Relaxed structures: P63/mmc InSe(0001) on P63/mmc MoTe2(0001)

3 cells of InSe(0001) on 4 of MoTe2(0001), with [01-10] along [11-20]; the film is strained by +1.7% and +1.7% in the plane and −1.0% along its normal. The learned potential PET-MAD placed the film on the substrate, for up to three pairs of terminations. DFT then relaxed up to 6 Å on each side of the interface, with the rest of the substrate held and the rest of the film rigid, and the same atoms of each slab alone.

The interface (18 In, 16 Mo, 18 Se and 32 Te atoms), relaxed in r2SCAN+rVV10:
84
Lattice="7.0916 0 0 -3.5458 6.1415 0 0 0 64" pbc="T T F"
Te 1.768 1.024 6.828
Te 5.314 1.024 6.828
Te -0.005 4.094 6.828
Te 3.541 4.094 6.828
Mo -0.007 2.048 8.617
Mo 3.539 2.048 8.617
Mo -1.78 5.119 8.617
Mo 1.766 5.119 8.617
Te 1.767 1.024 10.411
Te 5.313 1.024 10.411
Te -0.006 4.094 10.411
Te 3.54 4.094 10.411
Te 0 2.047 13.889
Te 3.546 2.047 13.889
Te -1.773 5.118 13.889
Te 1.773 5.118 13.889
Mo 1.773 1.024 15.684
Mo 5.319 1.024 15.684
Mo 0 4.094 15.684
Mo 3.546 4.094 15.684
Te 0 2.047 17.48
Te 3.546 2.047 17.48
Te -1.773 5.118 17.48
Te 1.773 5.118 17.48
Te 1.773 1.024 21.009
Te 5.319 1.024 21.009
Te 0 4.094 21.009
Te 3.546 4.094 21.009
Mo 0 2.047 22.804
Mo 3.546 2.047 22.804
Mo -1.773 5.118 22.804
Mo 1.773 5.118 22.804
Te 1.773 1.024 24.599
Te 5.319 1.024 24.599
Te 0 4.094 24.599
Te 3.546 4.094 24.599
Te 0.004 2.058 28.066
Te 3.539 2.061 28.065
Te -1.78 5.125 28.066
Te 1.766 5.14 28.066
Mo 1.776 1.028 29.861
Mo 5.316 1.052 29.859
Mo -0.004 4.105 29.856
Mo 3.533 4.104 29.859
Te 0.012 2.058 31.649
Te -1.783 5.115 31.646
Te 1.761 5.149 31.636
Te 3.538 2.062 31.66
Se 2.122 0.236 35.209
Se 5.668 2.276 35.204
Se 2.129 4.309 35.233
In 4.486 0.232 36.436
In 0.936 2.268 36.449
In 4.497 4.321 36.443
In 4.487 0.229 39.228
In 0.939 2.275 39.234
In 4.489 4.324 39.231
Se 2.123 0.229 40.454
Se 5.669 2.276 40.454
Se 2.123 4.323 40.454
Se 4.494 0.211 43.572
Se 0.949 2.259 43.572
Se 4.494 4.306 43.572
In 2.13 0.211 44.802
In 5.676 2.258 44.802
In 2.13 4.305 44.802
In 2.124 0.214 47.596
In 5.67 2.261 47.596
In 2.124 4.308 47.596
Se 4.488 0.214 48.826
Se 0.942 2.261 48.826
Se 4.488 4.308 48.826
Se 2.129 0.229 51.944
Se 5.675 2.276 51.944
Se 2.129 4.323 51.944
In 4.493 0.229 53.172
In 0.947 2.276 53.172
In 4.493 4.323 53.172
In 4.497 0.225 55.965
In 0.952 2.272 55.965
In 4.497 4.32 55.965
Se 2.133 0.227 57.199
Se 5.679 2.274 57.199
Se 2.133 4.321 57.199

The strained slab of P63/mmc InSe(0001) alone (18 In and 18 Se atoms), relaxed in r2SCAN+rVV10:
36
Lattice="7.0916 0 0 -3.5458 6.1415 0 0 0 35.84" pbc="T T F"
Se 2.127 0.227 6.92
Se 5.672 2.274 6.919
Se 2.126 4.319 6.919
In 4.491 0.227 8.152
In 0.943 2.274 8.152
In 4.49 4.321 8.153
In 4.483 0.232 10.95
In 0.938 2.279 10.95
In 4.484 4.326 10.951
Se 2.119 0.232 12.176
Se 5.665 2.279 12.176
Se 2.119 4.327 12.176
Se 4.491 0.215 15.293
Se 0.945 2.262 15.293
Se 4.491 4.309 15.293
In 2.126 0.215 16.524
In 5.672 2.262 16.524
In 2.126 4.309 16.524
In 2.12 0.218 19.317
In 5.666 2.265 19.317
In 2.121 4.312 19.317
Se 4.484 0.218 20.548
Se 0.939 2.265 20.548
Se 4.484 4.312 20.548
Se 2.125 0.232 23.666
Se 5.671 2.279 23.666
Se 2.125 4.327 23.666
In 4.489 0.233 24.894
In 0.943 2.28 24.894
In 4.489 4.327 24.894
In 4.494 0.229 27.688
In 0.948 2.276 27.688
In 4.494 4.323 27.688
Se 2.13 0.23 28.921
Se 5.675 2.277 28.921
Se 2.129 4.325 28.921
